Relaxed structures from a DFT study of these cases:
- the reaction Zn* + Cl* + C2H6(g) → Zn(C2H5)* + HCl(g) at a top Zn atom (originally bonded to 4 Cl) on δ-ZnCl2(100)
- the reaction Zn(C2H5)* + Cl* → Zn vacancy + ZnCl(C2H5)(g) at a top Zn atom (originally bonded to 4 Cl) on δ-ZnCl2(100)
- the reaction Zn* + 2 Cl* → Zn vacancy + ZnCl2(g) at a top Zn atom (originally bonded to 4 Cl) on δ-ZnCl2(100)
- the reaction Zn* + 2 Cl* + C2H6(g) → Zn vacancy + ZnCl(C2H5)(g) + HCl(g) at a top Zn atom (originally bonded to 4 Cl) on δ-ZnCl2(100)
- the vacancy left by removing a top Zn atom (originally bonded to 4 Cl) and 2 Cl on δ-ZnCl2(100)
- the etch reaction ZnCl2(s) + C2H6(g) → ZnCl(C2H5)(g) + HCl(g) of bulk ZnCl2 (Pna21)
- a top Zn atom (originally bonded to 4 Cl) carrying 1 C2H5 (the surface has 1 Cl fewer) on δ-ZnCl2(100)

They can include metastable forms and reference structures, such as a clean host or a free molecule. Learned potentials proposed many of the starting structures, and made any amorphous part.

A slab (C2Cl47H5Zn24), relaxed in r2SCAN+rVV10 with the first 25 atoms held:
78
Lattice="14.2558 0 0 6.3256 12.7756 0 0 0 30" pbc="T T F"
Cl 6.195 4.799 6
Cl 2.006 2.344 6.452
Cl 12.91 4.214 7.251
Cl 17.442 6.959 7.283
Cl 15.6 10.086 7.442
Zn 5.166 5.854 7.519
Cl 10.482 6.869 7.508
Cl 8.412 10.094 7.647
Cl 7.174 0.684 7.755
Zn 14.795 3.113 7.762
Cl 14.066 0.387 8.644
Zn 17.054 8.763 8.643
Zn 15.07 12.024 8.582
Zn 12.102 5.801 8.713
Zn 9.831 8.683 8.748
Cl 10.554 0.621 8.873
Cl 4.771 3.65 9.021
Cl 8.427 3.988 9.052
Cl 6.236 7.026 9.148
Cl 18.858 10.069 9.106
Zn 7.963 11.846 9.054
Zn 6.776 2.445 9.185
Cl 13.71 7.322 9.242
Cl 11.514 10.148 9.256
Cl 3.399 0.429 9.473
Zn 18.572 12.205 9.767
Cl 15.352 3.522 9.912
Zn 3.109 2.535 10.237
Zn 7.906 5.889 10.195
Zn 13.26 9.264 10.376
Cl 11.507 4.515 10.509
Cl 16.615 7.696 10.64
Cl 14.691 11.062 10.595
Cl 9.356 7.579 10.697
Cl 7.485 10.661 10.936
Cl 6.323 1.313 11.105
Cl 18.694 12.609 12.007
Cl 7.136 5.154 12.214
Cl 5.504 8.411 12.307
Cl 9.366 2.216 12.418
Cl 3.564 3.029 12.422
Cl 14.561 5.6 12.396
Zn 12.401 4.94 12.542
Cl 10.771 11.698 12.472
Zn 17.525 8.197 12.649
Cl 13.4 8.928 12.623
Zn 8.585 11.356 12.785
Zn 7.263 1.654 13.145
Cl 1.132 0.43 13.459
Cl 16.489 10.011 13.522
Cl 11.02 6.423 13.604
Cl 12.635 3.099 13.841
Zn 18.089 11.549 13.948
Zn 2.743 1.858 14.202
Cl 3.242 6.531 14.214
Cl 8.584 9.525 14.168
Zn 10.536 2.387 14.336
Zn 6.473 8.682 14.319
Cl 13.748 12.484 14.275
Zn 7.601 4.875 14.441
Zn 12.571 7.843 14.445
Zn 15.498 5.475 14.454
H 11.215 9.302 14.596
Cl 6.256 3.038 14.654
Zn 11.609 11.62 14.659
Cl 10.901 0.384 15.349
Cl 5.35 10.446 15.279
H 12.888 9.708 15.352
C 11.789 9.756 15.427
Cl 15.939 3.494 15.461
Cl 9.461 4.048 15.514
Cl 6.829 6.75 15.513
Cl 4.015 0.584 15.595
Cl 14.06 6.755 15.759
C 11.23 9.452 16.812
H 10.158 9.647 16.838
H 11.382 8.419 17.138
H 11.697 10.095 17.559

A slab (C2Cl47H5Zn24), relaxed in r2SCAN+rVV10 with the first 25 atoms held:
78
Lattice="14.2558 0 0 6.3256 12.7756 0 0 0 30" pbc="T T F"
Cl 6.195 4.799 6
Cl 2.006 2.344 6.452
Cl 12.91 4.214 7.251
Cl 17.442 6.959 7.283
Cl 15.6 10.086 7.442
Zn 5.166 5.854 7.519
Cl 10.482 6.869 7.508
Cl 8.412 10.094 7.647
Cl 7.174 0.684 7.755
Zn 14.795 3.113 7.762
Cl 14.066 0.387 8.644
Zn 17.054 8.763 8.643
Zn 15.07 12.024 8.582
Zn 12.102 5.801 8.713
Zn 9.831 8.683 8.748
Cl 10.554 0.621 8.873
Cl 4.771 3.65 9.021
Cl 8.427 3.988 9.052
Cl 6.236 7.026 9.148
Cl 18.858 10.069 9.106
Zn 7.963 11.846 9.054
Zn 6.776 2.445 9.185
Cl 13.71 7.322 9.242
Cl 11.514 10.148 9.256
Cl 3.399 0.429 9.473
Zn 18.571 12.205 9.767
Cl 15.335 3.509 9.913
Zn 3.1 2.543 10.213
Zn 7.909 5.893 10.19
Zn 13.246 9.262 10.401
Cl 11.501 4.569 10.543
Cl 16.626 7.693 10.638
Cl 14.678 11.073 10.594
Cl 9.349 7.585 10.699
Cl 7.495 10.638 10.925
Cl 6.297 1.306 11.109
Cl 18.728 12.624 12.001
Cl 7.111 5.121 12.184
Cl 5.519 8.403 12.304
Cl 9.407 2.157 12.375
Cl 3.557 3.111 12.388
Cl 14.593 5.573 12.377
Cl 10.876 11.481 12.484
Zn 12.398 5.065 12.574
Zn 17.538 8.21 12.643
Cl 13.507 8.882 12.625
Zn 8.675 11.268 12.739
Zn 7.341 1.539 13.113
Cl 1.208 0.406 13.338
Cl 16.519 10.037 13.5
Cl 11.037 6.55 13.627
Cl 12.64 3.166 13.817
Zn 18.118 11.563 13.942
Zn 2.594 2.003 14.127
Cl 17.498 6.553 14.222
Cl 8.593 9.515 14.205
Zn 10.566 2.401 14.297
Zn 6.488 8.68 14.316
Cl 13.79 12.371 14.251
Zn 7.611 4.867 14.396
Zn 15.454 5.592 14.464
Zn 12.52 8.055 14.487
H 4.326 1.248 14.591
Cl 6.33 2.96 14.608
Zn 11.564 11.847 14.728
H 3.037 0.125 15.317
Cl 10.935 0.411 15.334
Cl 5.369 10.456 15.275
C 4.046 0.542 15.411
Cl 15.901 3.555 15.476
Cl 9.484 4.074 15.451
Cl 6.794 6.712 15.48
Cl 14.037 6.839 15.739
Cl 11.785 9.757 15.76
C 4.323 1.108 16.799
H 5.362 1.423 16.894
H 3.694 1.964 17.059
H 4.144 0.335 17.548

A slab (C2Cl47H5Zn24), relaxed in r2SCAN+rVV10 with the first 25 atoms held:
78
Lattice="14.2558 0 0 6.3256 12.7756 0 0 0 30" pbc="T T F"
Cl 6.195 4.799 6
Cl 2.006 2.344 6.452
Cl 12.91 4.214 7.251
Cl 17.442 6.959 7.283
Cl 15.6 10.086 7.442
Zn 5.166 5.854 7.519
Cl 10.482 6.869 7.508
Cl 8.412 10.094 7.647
Cl 7.174 0.684 7.755
Zn 14.795 3.113 7.762
Cl 14.066 0.387 8.644
Zn 17.054 8.763 8.643
Zn 15.07 12.024 8.582
Zn 12.102 5.801 8.713
Zn 9.831 8.683 8.748
Cl 10.554 0.621 8.873
Cl 4.771 3.65 9.021
Cl 8.427 3.988 9.052
Cl 6.236 7.026 9.148
Cl 18.858 10.069 9.106
Zn 7.963 11.846 9.054
Zn 6.776 2.445 9.185
Cl 13.71 7.322 9.242
Cl 11.514 10.148 9.256
Cl 3.399 0.429 9.473
Zn 18.568 12.2 9.764
Cl 15.35 3.564 9.911
Zn 3.101 2.533 10.229
Zn 7.912 5.894 10.19
Cl 11.499 4.411 10.428
Zn 13.26 9.262 10.389
Cl 16.626 7.658 10.618
Cl 14.742 11.009 10.599
Cl 9.392 7.558 10.693
Cl 7.535 10.669 10.947
Cl 6.308 1.302 11.089
Cl 18.637 12.47 12.021
Cl 7.187 5.15 12.209
Cl 5.583 8.41 12.271
Cl 9.355 2.108 12.387
Cl 3.469 3.001 12.425
Cl 14.392 5.792 12.432
Zn 12.326 4.72 12.481
Zn 17.629 8.114 12.594
Cl 12.917 9.212 12.663
Cl 10.69 11.952 12.682
Zn 8.56 11.335 12.86
Zn 7.246 1.558 13.153
Cl 1.026 0.342 13.582
Cl 11.104 6.273 13.617
Cl 16.473 9.804 13.559
Cl 12.653 2.894 13.715
Cl 3.429 6.287 13.973
Zn 12.998 7.449 14.008
Zn 18.059 11.387 13.964
Cl 8.67 9.426 14.112
Zn 2.63 1.833 14.207
Zn 10.534 2.231 14.298
Zn 6.567 8.606 14.3
Cl 13.675 12.434 14.324
Zn 7.672 4.808 14.43
Zn 15.652 5.425 14.374
Cl 6.28 3.029 14.605
Zn 11.44 11.776 14.915
Cl 10.886 0.246 15.339
H 11.493 8.575 15.267
Cl 5.364 10.321 15.267
Cl 15.714 3.464 15.398
Cl 9.53 3.93 15.477
Cl 6.897 6.682 15.503
Cl 3.951 0.947 15.743
Cl 14.387 6.866 15.654
H 13.057 9.276 15.815
C 12.008 9.111 16.083
C 11.309 10.439 16.333
H 10.255 10.28 16.57
H 12 8.436 16.945
H 11.757 10.92 17.209

A slab (C2Cl47H5Zn24), relaxed in r2SCAN+rVV10 with the first 25 atoms held:
78
Lattice="14.2558 0 0 6.3256 12.7756 0 0 0 30" pbc="T T F"
Cl 6.195 4.799 6
Cl 2.006 2.344 6.452
Cl 12.91 4.214 7.251
Cl 17.442 6.959 7.283
Cl 15.6 10.086 7.442
Zn 5.166 5.854 7.519
Cl 10.482 6.869 7.508
Cl 8.412 10.094 7.647
Cl 7.174 0.684 7.755
Zn 14.795 3.113 7.762
Cl 14.066 0.387 8.644
Zn 17.054 8.763 8.643
Zn 15.07 12.024 8.582
Zn 12.102 5.801 8.713
Zn 9.831 8.683 8.748
Cl 10.554 0.621 8.873
Cl 4.771 3.65 9.021
Cl 8.427 3.988 9.052
Cl 6.236 7.026 9.148
Cl 18.858 10.069 9.106
Zn 7.963 11.846 9.054
Zn 6.776 2.445 9.185
Cl 13.71 7.322 9.242
Cl 11.514 10.148 9.256
Cl 3.399 0.429 9.473
Zn 18.561 12.198 9.755
Cl 15.275 3.523 9.905
Zn 3.059 2.557 10.117
Zn 7.897 5.884 10.208
Zn 13.268 9.247 10.386
Cl 11.481 4.614 10.569
Cl 16.664 7.65 10.616
Cl 14.748 11.008 10.591
Cl 9.325 7.583 10.709
Cl 6.238 1.247 11.074
Cl 7.695 10.813 11.079
Cl 18.612 12.519 11.998
Cl 7.031 5.043 12.148
Cl 5.612 8.474 12.239
Cl 3.419 3.274 12.253
Cl 9.304 2.051 12.356
Cl 14.546 5.685 12.389
Zn 12.38 5.051 12.619
Zn 17.651 8.14 12.594
Cl 12.846 9.187 12.6
Zn 7.22 1.456 13.116
Zn 8.422 11.566 13.098
Cl 3.973 0.063 13.5
Cl 16.472 9.854 13.504
Cl 0.731 0.511 13.757
Zn 2.504 1.932 13.815
Cl 12.594 3.093 13.761
Cl 11.114 6.461 13.848
Zn 18.039 11.429 13.944
Cl 3.429 6.419 14.082
Zn 10.524 2.296 14.235
Cl 8.665 9.615 14.218
Cl 13.765 12.244 14.187
Zn 6.585 8.664 14.268
Zn 7.52 4.741 14.358
Zn 15.616 5.515 14.391
Cl 6.174 2.864 14.583
Zn 12.663 8.005 14.551
Cl 5.34 10.349 15.25
Cl 10.901 0.317 15.303
Cl 1.838 3.491 15.368
Cl 9.385 3.921 15.407
Cl 6.897 6.69 15.404
Cl 14.334 6.904 15.675
Zn 12.035 11.979 15.664
Cl 11.943 9.599 15.959
H 8.998 12.457 16.207
H 4.644 1.231 16.684
C 4.66 0.177 16.979
C 9.567 12.406 17.14
H 9.569 11.359 17.45
H 5.196 0.131 17.931
H 2.676 0.194 17.888
